Relaxed crystal structures

CsMn2Zn2As3 (P4mm), relaxed in r2SCAN+rVV10:
{"group": "P4mm", "cell": {"a": 4.168, "c": 10.56}, "sites": [["Cs", "1a", 0, 0, 0], ["As", "1b", 0.5, 0.5, 0.2158], ["Mn", "2c", 0.5, 0, 0.3478], ["As", "1a", 0, 0, 0.4939], ["Zn", "2c", 0.5, 0, 0.651], ["As", "1b", 0.5, 0.5, 0.7783]]}

CsMn4AlAs4 (I-4m2), relaxed in r2SCAN+rVV10:
{"group": "I-4m2", "cell": {"a": 4.128, "c": 26.986}, "sites": [["Cs", "2a", 0, 0, 0], ["Al", "2c", 0, 0.5, 0.25], ["Mn", "4f", 0, 0.5, 0.1364], ["Mn", "4f", 0, 0.5, 0.8588], ["As", "4e", 0, 0, 0.4133], ["As", "4e", 0, 0, 0.1974]]}

CsMg2Mn2As3 (P4mm), relaxed in r2SCAN+rVV10:
{"group": "P4mm", "cell": {"a": 4.34, "c": 10.584}, "sites": [["Cs", "1a", 0, 0, 0], ["As", "1b", 0.5, 0.5, 0.2166], ["Mn", "2c", 0.5, 0, 0.3407], ["As", "1a", 0, 0, 0.4844], ["Mg", "2c", 0.5, 0, 0.6476], ["As", "1b", 0.5, 0.5, 0.779]]}

CsLiMn2As2 (Pmmn), relaxed in r2SCAN+rVV10:
{"group": "Pmmn", "origin": 1, "cell": {"a": 4.26, "b": 4.421, "c": 14.764}, "sites": [["Mn", "2a", 0, 0, 0.0021], ["Mn", "2a", 0, 0, 0.2033], ["Li", "2a", 0, 0, 0.7939], ["As", "2b", 0, 0.5, 0.0955], ["As", "2b", 0, 0.5, 0.7057], ["Cs", "2b", 0, 0.5, 0.4134]]}
